Relaxed structures from a DFT study of N on O's site in amorphous In2O3

They can include metastable forms and reference structures, such as a clean host or a free molecule. Learned potentials proposed many of the starting structures, and made any amorphous part.

A periodic cell (In72NO107, charge +1), relaxed in r2SCAN:
180
Lattice="13.4625 0 0 0 13.4625 0 0 0 13.4625" pbc="T T T"
In 5.365 3.252 0.026
O 4.001 8.348 0.03
In 0.658 2.93 0.265
O 11.711 6.879 0.259
O 7.304 7.164 0.305
O 12.512 9.471 0.375
O 3.086 11.294 0.411
In 6.991 13.421 0.395
O 9.569 4.559 0.687
O 1.071 7.126 0.715
In 4.909 10.322 0.652
O 12.488 4.226 0.769
In 5.333 6.71 0.813
In 8.341 10.643 0.802
In 12.392 0.121 0.858
O 5.399 1.246 0.856
O 10.845 1.597 0.967
O 0.23 11.923 1.081
O 8.167 1.569 1.217
In 10.784 8.388 1.29
O 6.613 4.187 1.42
O 2.431 3.339 1.493
O 2.938 0.349 1.584
In 8.156 5.818 1.636
O 3.437 6.232 1.638
O 5.805 12.002 1.658
In 12.92 6.066 1.817
In 2.621 8.211 1.87
O 8.403 12.393 1.853
O 0.004 1.801 1.969
In 2.105 11.904 2.219
In 9.641 0.444 2.446
In 12.922 10.159 2.408
In 11.673 2.907 2.479
O 4.597 9.193 2.498
O 1.539 9.887 2.535
O 9.628 7.152 2.553
In 4.767 0.208 2.726
In 7.781 2.941 2.719
O 10.692 10.018 2.711
O 6.247 6.483 2.767
O 7.782 9.793 2.759
In 1.939 1.747 2.899
O 12.653 7.99 2.871
O 11.497 13.038 2.904
In 2.787 4.776 2.957
O 0.906 5.66 3.244
O 9.769 2.258 3.52
O 11.851 4.796 3.465
In 6.331 8.408 3.491
O 8.321 4.849 3.595
In 7.11 11.672 3.615
O 1.287 13.326 3.633
O 3.653 11.81 3.68
O 6.475 0.193 3.854
O 6.258 2.974 4.065
O 2.57 7.943 4.081
In 9.53 8.641 4.121
O 3.626 1.271 4.306
O 1.862 3.334 4.366
In 6.301 5.05 4.449
In 10.103 5.49 4.372
In 0.517 7.62 4.408
O 12.871 11.182 4.361
In 10.739 11.513 4.399
O 12.454 2.166 4.508
O 4.163 4.949 4.503
In 3.796 9.774 4.481
In 12.944 0.063 4.562
O 8.855 12.413 4.64
In 0.086 4.348 4.814
O 7.771 7.893 4.943
O 5.819 10.569 5.045
In 2.801 12.949 5.2
O 10.698 7.175 5.313
O 5.014 7.976 5.255
In 6.568 1.51 5.467
In 3.401 6.578 5.641
In 10.707 2.014 5.692
O 10.236 9.927 5.657
O 1.116 6.166 5.801
In 3.294 2.972 5.877
O 11.253 13.203 5.893
O 10.277 4.116 6.031
O 2.439 10.378 6.016
O 8.626 1.715 6.223
O 13.276 8.692 6.151
In 0.326 10.762 6.23
O 0.935 12.825 6.252
O 6.864 4.575 6.469
In 6.633 8.716 6.478
O 13.065 4.037 6.739
In 8.757 12.98 6.681
O 5.051 2.228 6.783
In 11.222 8.511 6.824
O 6.685 13.354 6.891
O 3.931 12.806 6.987
O 3.775 4.834 7.12
In 5.675 11.483 7.102
O 1.984 1.923 7.169
O 7.577 10.552 7.152
In 8.587 3.777 7.301
O 2.92 7.525 7.432
In 0.703 7.206 7.625
O 11.551 1.769 7.736
In 11.511 5.012 7.653
In 2.898 9.623 7.941
O 4.973 9.624 7.86
In 5.486 3.961 8.027
O 12.712 11.096 8.033
In 2.043 13.36 8.045
In 0.184 2.544 8.103
O 12.113 6.973 8.143
In 11.768 13.077 8.127
O 7.088 7.756 8.234
In 5.243 0.634 8.335
O 9.602 5.349 8.372
N 9.782 12.232 8.42
O 10.148 8.711 8.618
In 8.854 10.277 8.719
O 0.184 0.357 8.885
O 1.179 5.561 8.868
In 3.162 5.965 8.884
O 1.182 8.836 8.88
O 8.899 2.559 8.986
O 2.241 11.397 9.085
O 12.28 3.909 9.338
O 5.645 12.186 9.338
O 5.771 2.267 9.42
O 6.921 4.777 9.381
In 8.222 6.472 9.4
O 3.441 0.631 9.498
In 5.79 8.653 9.638
O 9.015 12.355 9.725
In 10.796 2.527 9.797
In 0.261 10.409 9.81
O 4.093 4.364 9.884
In 11.229 7.538 10.04
O 1.13 2.651 10.095
O 4.268 7.215 10.135
In 3.207 2.531 10.407
O 7.616 9.749 10.383
In 3.77 12.071 10.446
O 11.386 0.633 10.46
In 7.479 2.758 10.456
In 0.376 4.756 10.56
O 4.521 10.012 10.837
In 0.111 0.484 10.939
O 6.764 7.162 10.929
In 5.611 5.413 11.037
O 12.197 9.141 10.996
O 9.498 7.015 11.075
In 6.602 11.379 11.227
O 12.429 6.213 11.267
O 13.137 11.787 11.327
In 3.172 8.49 11.503
In 9.731 13.257 11.516
O 1.806 6.883 11.551
O 10.475 3.512 11.666
O 2.235 12.988 11.724
O 8.45 1.427 11.825
O 1.385 9.591 11.764
O 6.721 3.835 12.011
In 8.047 8.283 12.138
O 5.161 12.605 12.155
O 3.833 2.278 12.337
O 1.35 4.249 12.33
In 0.026 7.89 12.436
In 11.541 10.601 12.396
O 8.083 12.208 12.508
In 11.077 5.192 12.701
O 0.051 1.153 12.83
In 1.292 11.395 12.759
O 4.546 5.293 12.874
In 3.705 0.339 13.107
O 6.714 9.931 13.072
O 10.91 12.424 13.085
In 2.469 5.742 13.182
O 9.656 9.414 13.184
In 9.354 2.672 13.256

A periodic cell (In72NO107, charge +1), relaxed in HSE06:
180
Lattice="13.4625 0 0 0 13.4625 0 0 0 13.4625" pbc="T T T"
O 4.011 8.342 0.043
In 0.643 2.933 0.281
O 11.729 6.872 0.301
O 7.29 7.156 0.278
O 12.483 9.463 0.391
O 3.073 11.246 0.449
In 6.987 13.413 0.458
O 9.558 4.559 0.639
O 1.074 7.133 0.734
In 4.903 10.318 0.682
O 5.403 1.25 0.847
O 12.509 4.232 0.848
In 5.328 6.696 0.796
In 8.304 10.64 0.816
In 12.412 0.111 0.856
O 10.883 1.591 0.989
O 0.23 11.912 1.063
O 8.2 1.565 1.173
In 10.749 8.396 1.255
O 6.635 4.175 1.389
O 2.399 3.328 1.519
O 2.945 0.33 1.58
In 8.164 5.821 1.604
O 3.433 6.222 1.628
O 5.792 12.01 1.662
In 12.938 6.091 1.863
In 2.627 8.209 1.88
O 8.407 12.391 1.865
O 0.013 1.778 1.97
In 2.089 11.886 2.229
In 9.665 0.438 2.414
In 12.907 10.124 2.427
In 11.707 2.872 2.541
O 9.605 7.174 2.508
O 4.593 9.191 2.514
O 1.515 9.871 2.527
In 4.751 0.193 2.731
In 7.82 2.946 2.672
O 6.256 6.471 2.746
O 7.717 9.815 2.734
O 10.689 9.984 2.72
In 1.934 1.732 2.904
O 12.668 7.981 2.926
O 11.483 13.003 2.899
In 2.785 4.773 2.956
O 0.924 5.669 3.269
O 9.76 2.24 3.493
O 11.875 4.768 3.512
In 6.327 8.385 3.477
O 8.34 4.855 3.564
In 7.105 11.662 3.649
O 1.274 13.313 3.629
O 3.626 11.796 3.692
O 6.439 0.163 3.872
O 6.314 2.942 4.029
O 2.584 7.951 4.087
In 9.553 8.594 4.114
O 3.595 1.256 4.291
O 1.863 3.337 4.379
In 6.301 5.003 4.402
In 10.113 5.419 4.398
In 0.551 7.648 4.435
O 12.857 11.165 4.371
In 10.724 11.49 4.411
O 12.426 2.105 4.521
O 4.176 4.988 4.472
In 3.81 9.778 4.501
In 12.934 0.025 4.558
O 8.84 12.36 4.685
In 0.122 4.394 4.852
O 7.764 7.958 4.93
O 5.803 10.595 5.085
In 2.79 12.945 5.2
O 10.656 7.124 5.317
O 5.022 8 5.255
In 6.589 1.503 5.459
In 3.425 6.591 5.637
O 10.256 9.877 5.629
In 10.712 1.964 5.732
O 1.119 6.187 5.818
In 3.265 2.943 5.893
O 11.262 13.174 5.897
O 10.285 4.065 6.043
O 2.422 10.348 6.02
O 8.634 1.681 6.241
O 13.262 8.691 6.165
In 0.319 10.758 6.241
O 0.947 12.812 6.25
O 6.87 4.537 6.424
In 6.636 8.769 6.463
O 5.038 2.224 6.737
O 13.052 4.046 6.749
In 8.722 12.942 6.707
In 11.209 8.468 6.811
O 6.666 13.36 6.892
O 3.907 12.815 6.989
O 3.78 4.822 7.099
In 5.658 11.501 7.131
O 1.956 1.916 7.171
O 7.57 10.592 7.178
In 8.591 3.799 7.288
O 2.924 7.517 7.428
In 0.701 7.216 7.64
O 11.582 1.741 7.749
In 11.493 5.011 7.667
In 2.897 9.622 7.936
O 4.959 9.642 7.862
In 5.496 3.952 7.987
In 0.172 2.546 8.107
O 12.758 11.132 8.053
In 11.773 13.067 8.132
In 2.03 13.362 8.053
O 12.11 6.967 8.154
O 7.102 7.831 8.225
In 5.218 0.646 8.319
O 9.568 5.439 8.269
N 9.788 12.234 8.419
O 10.208 8.779 8.613
In 8.846 10.273 8.731
O 0.195 0.367 8.925
O 1.187 5.614 8.907
In 3.172 5.947 8.858
O 1.186 8.856 8.861
O 8.969 2.681 9.002
O 2.25 11.405 9.09
O 5.879 2.27 9.31
O 12.258 3.923 9.33
O 6.898 4.818 9.341
O 5.621 12.21 9.34
In 8.196 6.5 9.362
O 3.437 0.671 9.496
In 5.769 8.661 9.63
O 9.045 12.335 9.708
In 10.828 2.515 9.841
In 0.277 10.407 9.816
O 4.098 4.337 9.853
In 11.226 7.566 10.044
O 1.122 2.731 10.068
O 4.249 7.208 10.119
In 3.158 2.551 10.418
In 7.501 2.786 10.42
O 7.587 9.78 10.389
In 3.758 12.084 10.441
O 11.384 0.612 10.461
In 0.351 4.772 10.556
O 4.504 10.001 10.821
O 6.736 7.173 10.91
In 0.068 0.428 10.966
In 5.591 5.42 11.006
O 9.452 7.101 10.994
O 12.207 9.144 11.018
In 6.566 11.386 11.246
O 12.418 6.231 11.287
O 13.157 11.762 11.342
In 3.184 8.487 11.517
In 9.712 13.245 11.498
O 1.812 6.906 11.591
O 8.567 1.504 11.741
O 10.647 3.481 11.727
O 2.236 12.984 11.744
O 1.395 9.589 11.772
O 6.683 3.833 11.949
In 8.016 8.294 12.116
O 5.1 12.586 12.137
O 3.837 2.283 12.325
O 1.292 4.28 12.358
In 11.559 10.604 12.407
In 0.037 7.892 12.452
O 8.031 12.274 12.502
O 0.044 1.166 12.824
In 11.167 5.158 12.775
In 1.322 11.382 12.767
O 4.54 5.292 12.859
O 10.913 12.427 13.045
In 3.707 0.357 13.104
O 6.694 9.957 13.078
In 9.438 2.655 13.244
In 2.462 5.743 13.187
O 9.618 9.431 13.188
In 5.391 3.249 13.456

A periodic cell (In72NO107, net moment 1 μB), relaxed in r2SCAN:
180
Lattice="13.4625 0 0 0 13.4625 0 0 0 13.4625" pbc="T T T"
In 5.365 3.245 0.038
O 4.011 8.325 0.066
O 11.698 6.842 0.19
In 0.685 2.916 0.273
O 7.273 7.116 0.285
O 12.451 9.508 0.273
In 6.942 13.413 0.439
O 9.526 4.627 0.541
O 3.049 11.189 0.463
O 1.068 7.138 0.681
In 4.899 10.306 0.727
In 12.425 0.101 0.836
In 5.324 6.679 0.837
In 8.375 10.649 0.833
O 5.378 1.259 0.901
O 10.883 1.641 0.915
O 12.561 4.159 0.866
O 8.18 1.592 1.128
O 0.27 11.907 1.117
In 10.813 8.358 1.263
O 6.597 4.192 1.433
O 2.467 3.298 1.51
O 2.942 0.298 1.609
In 8.158 5.805 1.625
O 3.421 6.213 1.634
O 5.783 11.996 1.714
In 12.91 6.031 1.751
In 2.616 8.2 1.882
O 8.379 12.409 1.875
O 0.045 1.715 1.966
In 9.684 0.454 2.316
In 12.894 10.171 2.325
In 2.116 11.846 2.264
In 11.728 2.911 2.455
O 9.624 7.139 2.541
O 4.607 9.175 2.548
O 1.495 9.834 2.569
In 7.792 2.912 2.69
O 10.672 10.025 2.664
In 4.756 0.2 2.762
O 6.251 6.478 2.786
O 12.63 7.978 2.801
O 7.778 9.789 2.781
In 1.958 1.722 2.915
O 11.507 13.049 2.872
In 2.777 4.766 2.96
O 0.906 5.679 3.211
O 9.787 2.239 3.459
O 11.846 4.815 3.474
In 6.346 8.39 3.533
O 8.328 4.822 3.574
In 7.098 11.666 3.634
O 3.676 11.777 3.721
O 1.334 13.298 3.671
O 6.471 0.191 3.876
O 6.247 2.958 4.018
O 2.591 7.936 4.097
In 9.535 8.662 4.082
O 3.632 1.256 4.344
In 10.098 5.513 4.346
O 12.878 11.186 4.311
O 1.857 3.334 4.366
In 6.297 5.021 4.425
In 0.514 7.639 4.351
In 10.753 11.531 4.35
In 12.961 0.079 4.495
O 12.482 2.198 4.469
O 4.158 4.947 4.511
In 3.845 9.756 4.544
O 8.854 12.38 4.612
In 0.082 4.378 4.794
O 7.805 7.9 4.965
O 5.891 10.575 5.137
In 2.821 12.915 5.247
O 10.683 7.197 5.286
O 5.045 7.994 5.299
In 6.513 1.532 5.463
In 10.72 2.032 5.626
O 10.248 9.951 5.612
In 3.418 6.585 5.657
O 1.115 6.183 5.768
O 11.291 13.251 5.79
In 3.27 2.99 5.897
O 10.278 4.123 6.007
O 2.441 10.389 6.015
O 8.612 1.743 6.131
O 13.25 8.692 6.096
In 0.314 10.749 6.189
O 0.934 12.809 6.275
O 6.851 4.533 6.443
In 6.726 8.739 6.53
In 8.739 13.06 6.568
O 13.083 4.048 6.725
O 5.028 2.242 6.798
In 11.177 8.53 6.803
O 6.683 13.375 6.902
O 3.949 12.784 7.036
O 3.76 4.843 7.143
O 1.979 1.91 7.166
In 5.765 11.472 7.223
In 8.587 3.766 7.266
O 2.922 7.529 7.446
O 7.627 10.481 7.42
In 11.514 4.997 7.636
In 0.695 7.212 7.584
O 11.555 1.768 7.684
In 2.892 9.641 7.941
O 4.957 9.637 7.897
In 5.484 3.98 8.038
O 12.696 11.088 7.999
In 11.814 13.084 8.02
In 0.182 2.55 8.093
O 12.096 6.977 8.069
In 2.039 13.355 8.064
O 6.918 7.553 8.192
N 9.821 12.321 8.172
In 5.217 0.643 8.347
O 9.602 5.332 8.356
O 10.049 8.675 8.596
O 1.146 8.869 8.803
O 0.176 0.371 8.887
O 8.879 2.504 8.91
O 1.161 5.596 8.875
In 3.146 5.995 8.926
In 9.049 10.46 9.016
O 2.243 11.403 9.109
O 12.26 3.877 9.314
O 5.761 2.271 9.428
O 6.956 4.735 9.389
In 8.229 6.466 9.364
O 5.673 12.225 9.402
O 3.422 0.641 9.526
In 5.803 8.635 9.619
In 10.762 2.487 9.77
In 0.251 10.412 9.802
O 4.105 4.384 9.893
In 11.253 7.573 9.957
O 1.144 2.703 10.058
O 4.289 7.226 10.177
In 3.198 2.554 10.418
In 7.506 2.723 10.433
O 7.545 9.71 10.423
O 11.35 0.618 10.462
In 3.764 12.086 10.476
In 0.346 4.741 10.556
O 10.021 11.211 10.767
In 0.038 0.43 10.94
O 6.828 7.117 10.914
O 12.29 9.079 10.931
O 4.552 10.031 10.88
In 5.651 5.384 11.048
O 9.574 6.932 11.12
O 12.41 6.218 11.183
O 13.151 11.775 11.336
In 6.513 11.281 11.36
O 10.383 3.606 11.547
O 1.824 6.889 11.526
In 3.202 8.5 11.541
In 9.788 13.114 11.607
O 8.594 1.384 11.707
O 1.421 9.591 11.736
O 2.241 12.958 11.767
O 6.734 3.772 12.01
In 8.019 8.284 12.162
In 11.387 10.588 12.227
O 5.127 12.609 12.221
O 3.829 2.283 12.346
O 1.359 4.242 12.322
In 10.747 5.454 12.409
In 0.019 7.901 12.392
O 8.003 12.22 12.568
O 0.077 1.154 12.807
In 1.267 11.36 12.778
O 4.554 5.279 12.869
In 3.672 0.358 13.129
In 9.421 2.684 13.178
In 2.467 5.75 13.158
O 9.582 9.317 13.242
O 6.695 9.909 13.155
O 10.943 12.416 13.25

A periodic cell (In72NO107, net moment 1 μB), relaxed in HSE06:
180
Lattice="13.4625 0 0 0 13.4625 0 0 0 13.4625" pbc="T T T"
In 5.388 3.242 0.013
O 4.014 8.319 0.081
O 11.694 6.829 0.204
In 0.658 2.92 0.284
O 7.247 7.118 0.279
O 12.418 9.501 0.272
O 9.49 4.655 0.478
O 3.041 11.148 0.497
In 6.957 13.417 0.489
O 1.06 7.141 0.689
In 12.443 0.094 0.835
In 5.31 6.664 0.833
In 4.895 10.304 0.757
O 5.389 1.258 0.889
O 10.912 1.645 0.935
In 8.335 10.642 0.852
O 12.579 4.148 0.957
O 8.211 1.599 1.107
O 0.271 11.892 1.104
In 10.793 8.359 1.24
O 6.608 4.181 1.415
O 2.43 3.292 1.53
O 2.954 0.283 1.603
In 8.156 5.817 1.609
O 3.408 6.204 1.625
O 5.784 12.002 1.719
In 12.913 6.04 1.767
In 2.614 8.198 1.883
O 8.393 12.41 1.882
O 0.052 1.685 1.963
In 9.705 0.457 2.296
In 12.884 10.147 2.325
In 2.103 11.835 2.271
In 11.759 2.885 2.507
O 9.606 7.158 2.511
O 4.606 9.175 2.564
O 1.476 9.822 2.555
In 7.823 2.922 2.661
O 10.676 9.999 2.67
In 4.746 0.186 2.761
O 6.251 6.469 2.779
O 12.636 7.965 2.821
O 7.73 9.805 2.772
In 1.954 1.711 2.912
O 11.494 13.024 2.867
In 2.763 4.764 2.959
O 0.908 5.686 3.225
O 9.783 2.227 3.448
O 11.859 4.792 3.526
In 6.337 8.374 3.531
O 8.339 4.831 3.551
In 7.093 11.659 3.663
O 3.65 11.768 3.732
O 1.325 13.29 3.666
O 6.435 0.162 3.9
O 6.3 2.931 4.003
O 2.594 7.941 4.092
In 9.543 8.631 4.075
O 3.608 1.247 4.322
O 12.871 11.174 4.314
O 1.857 3.338 4.376
In 6.292 4.981 4.394
In 10.104 5.46 4.369
In 0.531 7.652 4.354
In 10.746 11.51 4.352
In 12.951 0.049 4.48
O 12.465 2.15 4.48
O 4.165 4.982 4.48
In 3.852 9.761 4.556
O 8.845 12.331 4.649
In 0.106 4.411 4.82
O 7.793 7.96 4.961
O 5.876 10.596 5.169
In 2.815 12.924 5.244
O 10.632 7.16 5.292
O 5.045 8.017 5.3
In 6.539 1.521 5.463
In 3.43 6.599 5.645
O 10.269 9.913 5.585
In 10.726 1.997 5.655
O 1.118 6.203 5.773
O 11.305 13.226 5.789
In 3.248 2.965 5.909
O 10.28 4.085 6.023
O 2.431 10.354 6.018
O 13.239 8.69 6.093
O 8.627 1.706 6.156
In 0.317 10.744 6.189
O 0.954 12.793 6.276
O 6.859 4.499 6.416
In 6.728 8.781 6.528
In 8.717 13.02 6.589
O 13.075 4.059 6.731
O 5.019 2.232 6.758
In 11.17 8.497 6.783
O 6.676 13.373 6.909
O 3.931 12.792 7.034
O 3.771 4.825 7.122
O 1.955 1.898 7.161
In 5.751 11.483 7.246
In 8.592 3.779 7.266
O 2.932 7.517 7.439
O 7.623 10.514 7.441
In 11.503 4.996 7.647
In 0.699 7.222 7.585
O 11.587 1.745 7.69
In 2.898 9.637 7.935
O 4.953 9.646 7.907
In 5.494 3.961 8.009
O 12.746 11.122 8.008
In 11.836 13.079 8.002
In 0.178 2.557 8.093
O 12.097 6.973 8.065
In 2.029 13.354 8.073
O 6.95 7.616 8.196
N 9.843 12.314 8.172
In 5.194 0.646 8.332
O 9.582 5.393 8.296
O 10.103 8.729 8.59
O 1.152 8.886 8.776
O 0.186 0.384 8.926
O 8.931 2.592 8.934
O 1.173 5.653 8.904
In 3.163 5.975 8.896
In 9.049 10.466 9.03
O 2.256 11.406 9.113
O 5.851 2.261 9.339
O 12.247 3.888 9.306
O 6.935 4.761 9.363
In 8.211 6.469 9.352
O 5.645 12.238 9.398
O 3.418 0.672 9.523
In 5.797 8.639 9.621
In 10.788 2.486 9.807
In 0.271 10.408 9.801
O 4.114 4.359 9.865
In 11.261 7.601 9.946
O 1.158 2.797 10.013
O 4.287 7.21 10.167
In 3.163 2.568 10.429
In 7.519 2.732 10.418
O 7.529 9.729 10.437
O 11.337 0.611 10.474
In 0.334 4.767 10.549
In 3.757 12.091 10.474
O 10.002 11.217 10.79
O 6.827 7.117 10.907
O 12.302 9.088 10.935
O 4.547 10.012 10.87
In 13.442 0.374 10.964
In 5.631 5.39 11.025
O 9.575 6.948 11.091
O 12.408 6.249 11.177
O 13.166 11.747 11.345
In 6.49 11.286 11.377
O 10.502 3.609 11.588
O 1.832 6.908 11.56
In 3.215 8.492 11.554
In 9.771 13.116 11.617
O 8.666 1.438 11.676
O 1.434 9.589 11.742
O 2.248 12.945 11.787
O 6.698 3.772 11.96
In 7.992 8.292 12.163
In 11.394 10.6 12.221
O 5.079 12.587 12.199
O 3.837 2.282 12.336
O 1.307 4.268 12.345
In 10.727 5.498 12.383
In 0.026 7.907 12.397
O 7.965 12.265 12.565
O 0.069 1.165 12.795
In 1.295 11.347 12.785
O 4.547 5.278 12.86
In 3.679 0.367 13.125
In 9.495 2.691 13.179
In 2.456 5.748 13.163
O 6.674 9.93 13.164
O 10.967 12.437 13.224
O 9.537 9.322 13.255

A periodic cell (In72NO107, charge -1), relaxed in r2SCAN:
180
Lattice="13.4625 0 0 0 13.4625 0 0 0 13.4625" pbc="T T T"
In 5.369 3.246 0.026
O 4.021 8.326 0.067
O 11.697 6.839 0.199
In 0.698 2.915 0.274
O 7.28 7.113 0.272
O 12.462 9.498 0.306
In 6.942 13.403 0.417
O 9.523 4.612 0.527
O 3.062 11.191 0.463
O 1.072 7.126 0.681
In 4.912 10.306 0.727
In 12.44 0.102 0.808
In 5.331 6.681 0.832
In 8.382 10.657 0.833
O 5.387 1.263 0.896
O 10.916 1.664 0.894
O 12.582 4.157 0.87
O 8.193 1.587 1.081
O 0.275 11.901 1.111
In 10.816 8.353 1.281
O 6.595 4.19 1.429
O 2.474 3.3 1.508
O 2.949 0.297 1.604
In 8.165 5.799 1.613
O 3.425 6.209 1.629
O 5.79 11.998 1.703
In 12.912 6.029 1.756
In 2.618 8.197 1.881
O 8.385 12.407 1.896
O 0.046 1.717 1.972
In 9.713 0.452 2.244
In 2.117 11.843 2.259
In 12.889 10.179 2.351
In 11.735 2.908 2.462
O 4.607 9.17 2.546
O 9.628 7.126 2.553
O 1.496 9.831 2.571
In 7.802 2.895 2.664
O 10.669 10.027 2.678
In 4.761 0.192 2.755
O 6.258 6.48 2.78
O 12.634 7.973 2.812
O 7.774 9.795 2.783
In 1.959 1.716 2.912
O 11.507 13.043 2.869
In 2.774 4.767 2.961
O 0.904 5.674 3.219
O 9.781 2.214 3.433
O 11.848 4.815 3.467
In 6.35 8.393 3.535
O 8.334 4.809 3.558
In 7.122 11.672 3.665
O 3.674 11.77 3.716
O 1.328 13.291 3.661
O 6.473 0.189 3.86
O 6.265 2.941 4.005
O 2.593 7.923 4.093
In 9.547 8.662 4.091
O 3.623 1.249 4.334
In 10.098 5.513 4.34
O 12.861 11.182 4.321
O 1.853 3.329 4.365
In 6.298 5.004 4.401
In 0.517 7.631 4.362
In 10.725 11.557 4.383
In 12.962 0.074 4.506
O 12.467 2.194 4.481
O 4.16 4.943 4.505
In 3.842 9.748 4.544
O 8.824 12.36 4.722
In 0.073 4.366 4.801
O 7.812 7.903 4.963
O 5.877 10.566 5.13
In 2.819 12.908 5.239
O 10.693 7.188 5.296
O 5.048 7.989 5.3
In 6.552 1.516 5.457
In 10.689 1.987 5.631
O 10.263 9.939 5.613
In 3.425 6.578 5.663
O 1.121 6.176 5.776
O 11.303 13.241 5.802
In 3.26 2.978 5.9
O 10.291 4.109 5.983
O 2.429 10.367 6.012
O 13.255 8.681 6.104
O 8.601 1.745 6.158
In 0.297 10.747 6.199
O 0.942 12.793 6.258
O 6.839 4.554 6.425
In 6.739 8.754 6.527
O 13.09 4.056 6.737
In 8.73 12.989 6.73
O 5.032 2.248 6.772
In 11.179 8.529 6.818
O 6.645 13.373 6.888
O 3.923 12.777 7.036
O 3.751 4.839 7.145
O 1.955 1.906 7.167
In 8.584 3.783 7.222
In 5.751 11.472 7.22
O 7.623 10.502 7.403
O 2.921 7.521 7.451
In 11.502 4.998 7.628
In 0.695 7.201 7.595
O 11.528 1.763 7.691
In 2.883 9.635 7.942
O 4.946 9.64 7.899
In 5.484 3.982 8.023
O 12.672 11.05 8.004
In 0.129 2.503 8.075
O 12.098 6.976 8.085
In 11.679 13.027 8.081
In 2.007 13.344 8.061
O 6.905 7.557 8.181
In 5.197 0.65 8.325
O 9.58 5.389 8.282
N 9.668 12.559 8.5
O 10.05 8.702 8.602
O 1.152 8.855 8.825
O 0.124 0.321 8.86
O 8.875 2.6 8.906
O 1.163 5.586 8.893
In 3.145 5.994 8.937
In 9.114 10.558 8.987
O 2.236 11.397 9.109
O 12.242 3.875 9.302
O 5.758 2.275 9.403
O 6.928 4.762 9.381
In 8.226 6.48 9.35
O 5.655 12.233 9.393
O 3.405 0.651 9.509
In 5.819 8.652 9.615
In 10.742 2.472 9.758
In 0.245 10.414 9.804
O 4.085 4.374 9.901
In 11.252 7.607 9.965
O 1.094 2.635 10.073
O 4.303 7.227 10.175
In 3.166 2.552 10.419
In 7.495 2.718 10.418
O 7.558 9.73 10.398
In 0.313 4.717 10.548
In 3.773 12.085 10.461
O 11.414 0.697 10.568
O 10.058 11.095 10.845
In 0.07 0.474 10.925
O 6.837 7.131 10.911
O 4.558 10.037 10.883
In 5.649 5.395 11.038
O 12.321 9.076 10.957
O 9.577 6.937 11.114
O 12.413 6.224 11.185
In 6.536 11.295 11.34
O 13.177 11.793 11.34
In 9.787 13.07 11.448
O 10.405 3.626 11.533
O 1.843 6.894 11.53
In 3.215 8.505 11.54
O 8.629 1.382 11.643
O 1.436 9.592 11.753
O 2.28 12.952 11.756
O 6.728 3.772 11.995
In 8.031 8.307 12.149
O 5.163 12.627 12.222
O 3.828 2.283 12.339
O 1.368 4.231 12.298
In 11.431 10.607 12.285
In 10.738 5.468 12.405
In 0.035 7.895 12.39
O 8.025 12.226 12.551
O 0.179 1.121 12.829
In 1.287 11.374 12.77
O 4.559 5.282 12.863
In 3.687 0.358 13.125
In 9.451 2.663 13.134
O 6.705 9.918 13.149
In 2.471 5.741 13.151
O 10.933 12.461 13.228
O 9.578 9.298 13.278
